Relaxed structures: ZnSe0.875Te0.125/Cd0.125Mg0.875S0.9375Se0.0625 on ZnSe(001)

Each layer is strained to the substrate's lattice, and an alloy is one quasirandom cell.

Bulk Cd0.125Mg0.875S0.9375Se0.0625, strained in its (001) plane (2 Cd, 14 Mg, 15 S and 1 Se atoms), relaxed in r2SCAN+rVV10:
32
Lattice="7.9861 0 0 0 7.9861 0 0 0 11.5176" pbc="T T T"
Mg 0.005 3.997 0.698
Mg 0.004 7.983 0.702
Mg 3.989 4.054 0.757
Mg 3.99 7.926 0.759
S 6.002 4.072 2.116
S 6.005 7.92 2.133
S 1.986 4.001 2.154
S 1.983 7.98 2.165
Mg 1.999 2.001 3.57
Cd 5.971 2.01 3.587
Mg 1.998 5.987 3.584
Mg 5.988 5.988 3.622
S 0.058 2.051 5.04
S 0.008 5.913 4.992
S 3.987 5.986 5.038
S 3.924 2.008 5.083
Mg 0.002 3.998 6.5
Mg 3.987 4.003 6.502
Cd 0.012 7.955 6.476
Mg 3.992 7.983 6.463
S 1.987 4.011 7.925
S 5.995 4.007 7.914
S 5.937 7.972 7.947
S 2.06 7.969 7.962
Mg 1.942 2 9.321
Mg 6.045 1.999 9.319
Mg 1.999 5.986 9.38
Mg 5.988 5.987 9.378
S -0.001 1.996 10.799
Se 3.995 1.999 10.807
S 0.003 5.993 10.79
S 3.991 5.988 10.798

A superlattice of the two layers (3 Cd, 21 Mg, 23 S, 22 Se, 3 Te and 24 Zn atoms), relaxed in r2SCAN:
96
Lattice="7.9861 0 0 0 7.9861 0 0 0 34.5856" pbc="T T T"
Zn 3.895 4.015 0.63
Zn 0.019 0.001 0.746
Zn 0.091 4.011 0.664
Zn 3.971 7.971 0.716
Se 5.978 7.985 2.145
Se 2.004 4.009 2.175
Te 5.975 3.997 2.151
Se 2.006 7.984 2.183
Zn 2.012 2.003 3.592
Zn 1.996 5.997 3.615
Zn 5.965 1.907 3.66
Zn 5.979 6.08 3.672
Se 0.011 1.983 5.015
Se 3.974 1.99 5.069
Se 0.009 6.007 5.061
Se 3.976 6.007 5.076
Zn 7.981 3.971 6.44
Zn 0.014 0.027 6.47
Zn 3.987 0.008 6.502
Zn 3.994 3.997 6.489
Se 1.982 0.033 7.894
Se 6.01 0.021 7.898
Se 1.975 3.976 7.891
Se 6.009 3.973 7.895
Zn 1.912 6.009 9.257
Zn 6.079 5.987 9.289
Zn 1.995 1.994 9.358
Zn 5.995 1.998 9.365
Se 0.012 1.983 10.789
Se 3.985 1.973 10.79
Se 0.018 6.008 10.791
Te 3.982 6.008 10.796
Zn 0.082 3.99 12.186
Zn 0.002 0.008 12.256
Zn 3.905 3.898 12.271
Zn 4.007 0.087 12.361
Se 1.976 0.02 13.727
Se 1.971 3.968 13.744
Se 6.023 0.022 13.75
Te 6.011 3.974 13.754
Zn 1.99 5.998 15.137
Zn 1.967 1.981 15.191
Zn 6.021 1.909 15.3
Zn 5.994 6.08 15.252
Se 3.965 1.968 16.634
Se 0.034 6.01 16.63
Se 3.958 6.014 16.607
Se 0.032 1.971 16.697
Mg 0.019 4.013 18.206
Mg 3.975 4.001 18.156
Mg 3.958 7.973 18.219
Mg 0.034 7.959 18.255
S 2.017 3.992 19.63
S 5.971 4.061 19.558
S 5.978 7.917 19.595
S 2.009 7.977 19.692
Mg 2.015 2.011 21.07
Cd 5.966 2.01 21.055
Mg 2.024 5.965 21.08
Mg 5.963 5.976 21.068
S 7.982 5.915 22.433
S 0.055 2.058 22.507
S 3.998 5.98 22.527
S 3.933 1.996 22.577
Cd 0.008 7.953 23.938
Mg 0.002 4.014 23.952
Mg 3.988 4 23.971
Mg 3.99 7.969 23.959
S 1.984 4.009 25.378
S 5.999 4.005 25.368
S 2.052 7.965 25.437
S 5.94 7.967 25.425
Mg 1.946 2.009 26.785
Mg 6.042 2.009 26.779
Mg 2.002 5.97 26.84
Mg 5.983 5.969 26.837
S 0.001 5.978 28.239
Se 3.997 2.012 28.276
S 7.984 2.002 28.254
S 3.99 5.972 28.259
Mg 0.006 4 29.681
Mg 3.992 7.918 29.724
Mg 7.984 7.975 29.654
Mg 3.985 4.06 29.765
S 1.972 4.005 31.149
S 6.012 4.07 31.114
S 6.008 7.909 31.089
S 1.975 7.975 31.096
Mg 1.988 1.975 32.516
Mg 1.973 6.015 32.544
Cd 5.996 1.991 32.57
Mg 6.008 5.997 32.603
S 0.082 1.98 34.03
S 3.909 1.976 34.01
S 0.025 6.021 34.001
S 3.965 6.016 33.958
